Relaxed structures: amorphous La73Ta17Hf10 oxide

A learned potential made each cell by melting and quenching, and DFT then relaxed it at 0 K.

A cell of the glass, with its volume free (Hf4La26O62Ta6), relaxed in r2SCAN+rVV10:
98
Lattice="11.5027 0 0 0 11.5027 0 0 0 11.5027" pbc="T T T"
O 3.03 9.609 0.26
Hf 6.92 1.768 0.386
O 9.939 6.419 0.437
La 8.018 7.876 0.413
La 9.583 4.024 0.555
La 1.747 2.278 0.743
O 0.919 4.981 0.985
O 7.426 3.61 1.142
O 3.306 0.468 1.218
O 10.708 2.05 1.235
La 9.966 11.162 1.329
Ta 1.919 10.58 1.529
O 0.239 9.471 1.643
O 3.53 3.822 1.71
O 6.072 7.35 1.68
La 5.667 4.928 2.041
La 5.261 10.715 2.041
O 3.499 6.472 2.09
O 6.833 0.982 2.251
Ta 2.185 5.08 2.305
La 10.583 6.807 2.649
O 7.937 9.218 2.577
O 1.163 0.497 2.821
O 10.147 4.53 2.986
O 8.116 6.411 3.121
O 2.594 9.681 3.08
O 1.562 3.586 3.44
La 10.853 2.291 3.533
O 1.322 6.372 3.579
Ta 6.704 7.686 3.557
O 9.98 11.255 3.644
O 5.326 9.102 3.772
O 4.825 0.533 3.951
O 6.159 3.643 4.023
Hf 6.65 1.661 4.212
O 5.456 6.372 4.176
La 3.446 7.743 4.295
O 10.243 8.398 4.301
O 8.584 2.251 4.37
La 0.445 9.972 4.391
Hf 8.668 9.874 4.469
La 2.74 1.308 4.626
La 8.477 4.59 4.837
O 7.406 11.36 5.067
O 7.499 8.324 5.243
La 0.964 4.919 5.48
O 10.797 3.335 5.625
O 0.635 0.303 5.918
La 4.781 4.376 5.898
O 3.037 10.842 5.937
O 2.675 3.194 6.006
O 3.032 6.097 6.001
O 5.688 1.914 6.054
La 5.324 10.696 6.087
O 9.713 10.137 6.179
La 9.732 0.983 6.397
O 9.91 5.778 6.375
O 4.796 8.351 6.533
O 1.168 8.917 6.474
O 6.587 5.808 6.728
O 8.405 3.319 7.015
La 9.957 8.021 7.072
Ta 1.582 10.712 7.39
Ta 6.12 7.414 7.504
Hf 10.129 4.123 7.679
O 0.614 4.916 7.851
O 11.031 2.288 7.971
La 2.602 7.362 7.999
La 6.732 2.15 8.118
O 4.852 3.803 8.213
O 7.604 8.391 8.158
O 2.465 0.693 8.262
La 1.942 2.932 8.321
O 8.615 0.663 8.407
O 5.633 11.355 8.396
O 0.018 10.76 8.55
O 2.55 9.627 8.747
O 4.912 7.011 8.867
O 11.215 7.587 8.918
O 9.762 4.391 9.616
O 2.826 4.875 9.649
La 7.465 10.46 9.642
La 10.646 1.186 9.871
Ta 4.461 3.968 10.054
La 3.865 11.419 10.059
La 0.433 5.6 10.178
O 6.073 2.77 10.335
O 3.432 2.363 10.417
O 0.626 2.968 10.394
O 2.033 7.369 10.361
La 0.495 9.162 10.372
O 6.227 8.814 10.863
O 9.344 9.703 11.098
O 8.605 1.136 11.216
O 5.2 5.282 11.21
O 5.9 0.089 11.321
La 4.265 7.515 11.311
O 0.812 11.473 11.489

A cell of the glass, with its volume free (Hf3La27O64Ta7), relaxed in r2SCAN+rVV10:
101
Lattice="11.5772 0 0 0 11.5772 0 0 0 11.5772" pbc="T T T"
O 0.368 2.622 0.205
O 7.646 8.669 0.334
La 2.362 1.224 0.404
Hf 6.475 1.914 0.4
La 10.137 1.088 0.458
Ta 3.131 8.624 0.547
O 7.578 5.715 0.705
O 10.207 9.9 0.709
O 0.673 11.239 0.746
O 8.272 2.7 1.13
La 3.994 4.674 1.117
O 1.194 8.379 1.098
O 10.428 5.409 1.151
O 4.976 0.594 1.302
La 9.316 7.499 1.454
La 6.295 10.196 1.522
O 1.806 5.373 1.927
O 2.94 2.766 2.101
O 3.718 9.094 2.227
O 5.723 2.964 2.257
La 0.062 3.758 2.41
O 11.063 1.382 2.637
O 5.253 6.336 2.615
La 7.537 4.567 2.798
Ta 4.336 1.647 2.954
La 0.019 10.377 2.958
O 8.206 11.292 3.032
O 2.816 0.371 3.107
O 10.635 8.325 3.23
O 7.95 6.918 3.412
La 1.226 7.125 3.493
O 6.293 9.123 3.713
O 5.44 0.277 3.962
O 9.524 3.764 3.955
Ta 5.957 7.122 4.181
La 9.4 1.486 4.322
O 1.662 9.287 4.414
La 3.875 9.967 4.43
O 11.064 5.806 4.47
O 4.006 2.567 4.616
Hf 7.211 10.763 4.651
O 0.673 3.374 4.775
La 1.42 1.196 4.917
O 6.29 5.339 4.9
O 11.071 11.456 5.008
La 9.473 7.543 5.119
O 4.448 7.739 5.12
O 2.118 6.387 5.418
O 7.538 0.964 5.647
Ta 10.653 4.339 5.73
O 8.696 9.822 5.668
La 2.731 4.33 5.889
O 3.129 0.103 6.053
La 5.261 1.324 6.246
O 7.122 7.593 6.173
O 5.95 10.353 6.397
O 9.883 2.694 6.48
O 9.302 5.526 6.544
O 11.484 8.282 6.738
La 2.193 8.074 6.895
O 0.331 4.623 7.137
La 6.845 5.421 7.181
La 10.7 10.461 7.181
O 2.879 2.446 7.278
Hf 7.444 9.264 7.299
O 0.669 0.84 7.386
O 6.316 3.127 7.446
O 3.945 5.133 7.791
Ta 2.467 0.553 7.934
La 8.267 1.842 8.116
O 2.433 10.216 8.128
O 8.4 11.141 8.139
O 9.201 8.626 8.174
La 10.552 6.726 8.421
O 4.496 0.618 8.477
O 4.203 7.684 8.813
O 1.602 6.804 8.922
La 0.407 3.014 9.14
La 4.588 3.025 9.234
O 6.685 9.054 9.157
O 7.957 5.906 9.267
La 4.542 9.979 9.255
Ta 3.351 6.037 9.351
O 2.192 1.369 9.678
O 11.096 10.553 9.73
O 9.87 2.15 9.826
O 10.871 4.935 9.876
O 6.944 2.678 10.181
O 2.355 4.501 10.19
La 8.66 10.001 10.234
O 4.927 5.28 10.327
La 6.414 7.068 10.676
O 10.964 7.932 10.691
La 8.831 4.303 10.867
O 2.328 9.842 10.865
Ta 0.247 9.647 11.199
O 4.544 2.654 11.429
La 0.749 5.995 11.391
O 3.208 6.853 11.443
O 4.883 9.105 11.414
O 7.434 0.135 11.546

A cell of the glass, with its volume free (Hf4La28O65Ta6), relaxed in r2SCAN+rVV10:
103
Lattice="11.6772 0 0 0 11.6772 0 0 0 11.6772" pbc="T T T"
La 0.362 9.452 0.119
Hf 0.551 4.893 0.16
O 4.798 6.959 0.235
La 5.688 1.435 0.311
O 10.185 4.925 0.413
Ta 11.204 1.157 0.629
O 7.376 3.085 0.731
O 3.77 3.092 0.883
O 6.062 10.978 0.886
La 9.331 7.069 1.102
O 7.213 8.36 1.138
O 7.2 5.703 1.347
La 8.31 10.658 1.308
O 1.395 1.517 1.477
O 10.923 11.177 1.681
La 2.586 7.472 1.822
O 1.321 5.061 1.962
Ta 5.961 7.015 1.966
O 10.449 2.198 2.074
O 11.398 7.893 2.062
La 8.816 3.858 2.342
O 4.633 8.601 2.291
O 1.525 9.731 2.258
O 4.667 5.655 2.626
La 2.998 11.513 2.579
O 4.877 1.379 2.689
La 3.053 3.532 3.09
O 7.532 0.682 3.221
O 9.403 6.087 3.281
Hf 11.323 9.655 3.289
O 9.221 9.768 3.412
O 6.609 7.238 3.757
La 0.031 6.111 3.884
Ta 6.169 1.841 3.991
O 2.212 1.535 4.09
La 11.49 1.554 4.226
O 7.495 3.3 4.179
O 2.588 7.41 4.165
O 4.872 3.275 4.519
La 4.739 8.781 4.577
O 11.125 8.281 4.722
O 0.186 10.928 4.732
O 3.686 10.784 4.752
O 10.828 3.879 4.92
La 6.089 5.133 4.885
La 8.692 7.811 4.931
O 1.844 4.593 4.984
La 8.246 11.292 5.25
O 6.163 0.964 5.621
O 9.638 1.307 5.6
O 6.862 9.404 5.625
La 2.828 0.788 6.225
La 2.879 6.357 6.229
O 0.069 6.26 6.324
O 5.187 6.818 6.27
La 8.958 3.354 6.419
Hf 0.536 4.119 6.466
O 8.716 5.93 6.484
O 0.714 2.141 6.605
La 0.312 9.208 6.779
O 6.729 3.997 6.934
O 9.663 8.294 7.084
O 3.748 2.981 7.302
O 2.26 8.166 7.436
Ta 10.292 6.406 7.722
La 5.792 9.878 7.707
O 1.332 11.197 7.758
O 7.488 11.623 7.803
O 10.646 4.427 7.851
O 4.413 0.114 8.001
La 5.85 2.055 8.005
O 1.798 4.864 7.951
La 6.68 6.095 8.253
O 9.297 2.058 8.628
La 11.597 1.212 8.69
O 11.462 7.593 8.757
Ta 3.131 3.766 8.898
O 10.05 11.009 8.853
O 4.178 5.458 9.097
O 6.838 8.3 9.112
O 9.064 6.322 9.224
O 4.243 9.201 9.242
Ta 8.459 0.355 9.408
O 2.091 2.054 9.356
La 9.093 8.814 9.427
La 2.465 7.234 9.604
La 2.819 11.003 9.584
O 6.889 4.59 9.915
O 7.094 1.621 10.008
O 4.517 2.861 9.971
O 7.711 10.601 10.431
La 8.774 3.584 10.471
O 2.234 4.325 10.748
O 0.628 0.109 10.936
O 9.594 0.978 11.215
O 2.561 8.998 11.243
O 0.141 2.798 11.265
La 5.463 9.173 11.255
Hf 2.339 2.183 11.443
O 0.906 6.768 11.374
O 3.489 0.513 11.518
La 5.235 4.694 11.472
O 9.758 9.043 11.643

A cell of the glass, with its volume free (Hf4La26O62Ta6), relaxed in r2SCAN+rVV10:
98
Lattice="11.4002 0 0 0 11.4002 0 0 0 11.4002" pbc="T T T"
O 9.555 8.018 0.057
O 6.67 9.017 0.498
O 5.759 3.173 0.581
O 4.279 7.514 0.629
O 9.087 11.173 0.584
O 5.885 0.223 0.729
Ta 10.655 6.561 0.714
O 0.478 0.049 0.968
O 6.936 5.839 1.263
O 0.852 5.501 1.439
O 0.505 2.774 1.488
O 0.234 8.197 1.529
Hf 7.457 10.567 1.532
Ta 2.241 0.166 1.615
Hf 2.231 3.853 1.574
O 3.139 9.922 1.853
O 3.761 5.191 1.997
La 2.455 7.379 2.041
O 3.126 1.893 2.072
O 8.873 3.414 2.218
La 10.164 1.175 2.366
O 9.68 6.264 2.365
La 5.974 7.853 2.531
La 5.622 1.741 2.611
Hf 7.712 4.985 2.936
O 8.203 9.088 2.899
O 7.747 0.693 3.021
O 5.8 10.081 3.34
La 11.037 4.449 3.43
O 1.623 0.059 3.45
La 10.426 8.496 3.552
O 6.326 3.721 3.659
O 2.078 4.119 3.651
O 3.933 7.607 3.825
O 10.043 10.784 4.035
O 6.715 6.357 4.143
O 11.012 2.22 4.367
La 4.305 5.113 4.446
O 0.44 6.45 4.422
La 2.269 2.049 4.544
La 3.559 10.019 4.535
O 4.456 0.933 4.567
O 8.969 4.817 4.644
La 7.608 10.44 4.845
O 1.231 8.926 4.957
La 8.375 2.739 5.518
La 11.3 0.186 5.741
O 3.542 3.355 5.997
O 2.736 6.271 6.026
Ta 1.096 7.297 5.959
La 7.988 6.391 6.138
O 10.274 7.896 6.088
O 2.31 0.178 6.294
O 4.967 9.653 6.549
O 6.333 2.969 6.605
O 7.611 8.735 6.651
La 4.745 1.326 6.836
O 9.836 1.797 6.874
O 9.694 10.51 6.904
O 7.041 0.225 6.956
O 5.892 5.659 7.078
O 8.386 4.379 7.43
La 4.416 7.468 7.367
O 2.148 8.492 7.483
O 0.588 6.378 7.668
Ta 9.538 8.794 7.707
La 2.666 4.236 7.982
Hf 6.415 9.977 8.003
Ta 6.544 4.057 8.21
O 8.905 7.041 8.386
La 2.247 10.941 8.531
O 2.936 1.779 8.646
La 9.012 0.879 8.703
O 0.676 3.68 8.734
La 10.264 4.956 8.844
O 11.126 8.769 8.755
O 4.772 3.876 8.977
O 5.006 11.106 9.02
Ta 1.482 7.541 9.144
O 5.693 8.381 9.144
O 8.306 9.735 9.053
O 3.07 6.475 9.177
O 0.086 0.177 9.311
O 7.03 2.437 9.257
O 6.972 5.15 9.822
O 9.84 2.63 10.113
O 2.04 9.026 10.213
La 4.682 1.816 10.401
La 0.75 2.156 10.41
O 0.396 6.63 10.42
La 7.628 7.389 10.412
La 10.89 9.846 10.981
O 2.889 0.309 11.146
O 2.855 3.652 11.085
O 9.546 5.376 11.093
La 4.528 9.655 11.083
La 4.786 5.284 11.244
La 8.044 3.503 11.325

A cell of the glass, with its volume free (Hf4La28O65Ta6), relaxed in r2SCAN+rVV10:
103
Lattice="11.7066 0 0 0 11.7066 0 0 0 11.7066" pbc="T T T"
O 1.284 4.494 0.331
O 10.83 11.513 0.288
Ta 5.388 2.27 0.361
O 7.981 11.154 0.413
La 9.197 1.658 0.533
La 2.084 2.436 0.807
La 5.782 7.79 0.817
La 1.404 7.612 0.995
La 9.56 9.634 1.021
O 3.559 6.778 1.073
O 4.147 1.082 1.27
O 2.242 9.986 1.329
O 4.846 3.883 1.357
O 11.486 2.29 1.506
O 6.871 1.913 1.635
O 8.974 3.811 1.604
O 4.899 9.854 1.687
O 7.095 6.148 1.972
La 11.142 4.488 2.165
La 6.62 11.457 2.418
La 0.055 0.204 2.5
O 9.451 0.372 2.698
O 11.338 9.312 2.659
O 1.243 6.085 2.786
La 6.939 3.916 2.944
Ta 3.345 10.11 2.926
La 3.509 5.152 3.024
O 2.41 3.016 3.081
O 8.614 9.096 3.239
O 10.193 6.8 3.775
O 3.119 8.516 3.808
O 2.02 11.291 3.762
O 4.6 11.351 3.783
Ta 10.326 8.644 4.109
La 7.425 7.102 4.219
O 5.383 5.87 4.362
O 6.999 0.642 4.503
La 3.418 1.699 4.625
O 5.23 3.206 4.59
O 11.223 4.111 4.705
O 5.967 8.819 4.786
O 0.018 1.156 4.896
La 9.142 0.695 5
O 7.79 4.693 5.011
La 0.642 6.209 5.055
O 0.161 8.422 5.308
O 10.166 10.311 5.321
O 2.947 5.538 5.444
La 4.25 7.599 5.809
La 5.883 10.814 5.815
La 0.907 10.665 5.894
Hf 5.998 4.445 6.044
O 9.089 7.959 6.015
Hf 11.632 2.792 6.069
O 3.62 11.524 6.337
O 1.849 2.906 6.597
O 6.401 6.35 6.78
O 10.063 1.65 6.906
O 2.446 9.036 6.885
O 8.101 10.9 6.92
Ta 9.358 9.511 7.102
La 8.921 5.518 7.255
O 4.568 3.596 7.41
Hf 2.803 4.822 7.375
O 1.068 5.85 7.359
O 7.358 3.644 7.469
O 5.02 9.346 7.606
O 10.65 3.874 7.748
O 11.042 9.858 7.887
Ta 3.411 10.412 7.982
O 1.636 11.512 7.971
O 3.782 6.363 8.252
La 1.133 7.866 8.539
O 10.658 6.805 8.62
O 8.492 8.896 8.713
La 2.527 1.814 8.834
Ta 9.867 2.262 8.764
O 4.374 0.157 8.882
La 6.134 2.362 8.931
La 6.036 7.393 8.899
O 2.125 4.082 9.185
O 8.421 1.137 9.32
O 8.124 6.208 9.32
O 11.462 1.581 9.375
O 2.563 9.696 9.607
La 11.701 4.901 9.922
La 7.257 10.656 10.04
Hf 9.581 7.593 10.125
La 0.295 11 10.073
O 9.639 3.5 10.233
O 1.595 6.783 10.508
O 4.106 2.82 10.624
O 5.532 9.253 10.563
La 3.524 5.313 10.814
O 5.694 6.209 10.828
O 11.002 8.889 10.793
O 2.026 0.687 10.875
O 6.798 3.201 10.942
O 5.862 0.679 10.967
La 3.895 10.911 11.32
O 10.215 6.151 11.448
O 8.104 8.274 11.413
La 7.96 5.158 11.497

A cell of the glass, with its volume free (Hf3La27O64Ta7), relaxed in r2SCAN+rVV10:
101
Lattice="11.6436 0 0 0 11.6436 0 0 0 11.6436" pbc="T T T"
La 10.795 4.268 0.156
Ta 2.71 5.452 0.401
La 6.673 10.397 0.454
O 6.422 7.957 0.579
O 4.458 9.958 0.613
O 3.082 1.277 0.699
O 0.975 5.855 0.926
La 2.291 10.633 1.002
O 5.638 2.824 1.083
O 0.916 2.971 1.058
O 3.657 6.919 1.245
La 7.89 2.249 1.296
O 0.591 8.699 1.507
O 8.785 9.875 1.527
O 9.645 0.73 1.616
O 9.437 6.422 1.586
O 3.47 4.227 1.715
O 6.656 5.213 1.908
O 9.618 3.563 2.064
Hf 2.435 2.349 2.214
O 6.887 0.117 2.457
Ta 5.332 3.927 2.642
La 5.645 7.345 2.712
La 10.152 8.342 2.76
O 1.466 0.755 2.926
Ta 8.743 11.21 3.046
La 1.872 7.462 3.164
La 10.928 1.946 3.358
La 8.706 5.155 3.466
O 4.105 2.563 3.557
O 10.586 10.888 3.608
O 4.672 5.411 3.712
O 3.081 9.579 3.694
O 6.673 3.261 3.877
O 1.264 3.602 3.947
O 11.026 6.202 3.935
O 7.734 7.23 3.9
O 8.745 1.162 4.116
O 0.393 8.654 4.321
La 5.634 0.808 4.548
O 8.3 9.96 4.468
La 1.014 10.934 4.814
Ta 0.209 4.862 4.935
O 4.922 8.064 4.941
O 10.231 3.799 4.959
O 1.826 6.012 5.218
La 3.546 4.223 5.427
Ta 3.886 9.612 5.451
O 3.324 11.636 5.518
O 11.326 1.151 5.616
La 7.173 8.353 5.836
O 5.62 10.379 5.894
O 7.249 0.914 6.348
O 4.823 2.289 6.344
La 9.432 11.415 6.253
La 0.05 7.888 6.503
O 2.46 9.051 6.512
La 7.147 3.128 6.578
O 2.123 3.146 6.905
O 11.561 5.122 6.857
O 11.475 10.142 6.883
O 7.227 5.551 7.087
O 9.388 7.731 7.294
Hf 3.247 1.35 7.369
La 11.471 2.518 7.443
O 7.956 9.961 7.42
O 4.454 5.141 7.613
O 9.131 3.296 8.052
O 5.322 7.885 8.131
O 3.85 11.134 8.142
O 1.396 0.903 8.204
La 6.218 11.393 8.188
La 9.623 5.624 8.33
Ta 5.899 6.164 8.348
La 2.022 5.286 8.54
O 0.784 7.372 8.606
La 1.675 10.244 8.622
O 9.335 0.642 8.664
O 6.749 2.26 8.778
Hf 8.537 8.812 8.948
O 3.794 1.984 9.168
O 7.699 6.999 9.285
O 0.464 3.894 9.451
Ta 8.583 2.156 9.614
O 6.993 9.802 9.865
O 10.095 9.239 10.089
O 5.607 5.619 10.158
La 5.227 3.198 10.421
La 1.677 1.993 10.511
O 10.163 6.125 10.461
O 2.629 6.583 10.471
O 2.306 9.247 10.621
O 10.247 2.138 10.675
O 3.027 4.094 10.697
La 4.387 8.198 10.73
O 7.714 0.896 10.946
O 8.083 3.72 10.85
La 0.316 7.753 10.906
O 0.77 11.474 10.96
La 10.17 11.386 11.167
La 7.813 6.198 11.563
